Relaxed surfaces of OBi2Se2 (P4/nmm)

Miller indices refer to the conventional cell with roughly a = 4.0 Å, c = 14.3 Å. A slab's termination, or an adsorbate's site, needn't be the most stable one. Unless it was free, the lattice is the bulk crystal's, which may come from another functional.

A (001) slab (4 Bi, 2 O and 4 Se atoms), relaxed in r2SCAN+rVV10:
10
Lattice="4.0401 0 0 0 4.0401 0 0 0 26.1549" pbc="T T F"
Se 1.01 1.01 7.121
Bi 3.03 3.03 7.768
Se 3.03 3.03 10.396
Bi 1.01 1.01 11.855
O 3.03 1.01 13.077
O 1.01 3.03 13.077
Bi 3.03 3.03 14.3
Se 1.01 1.01 15.758
Bi 1.01 1.01 18.387
Se 3.03 3.03 19.034
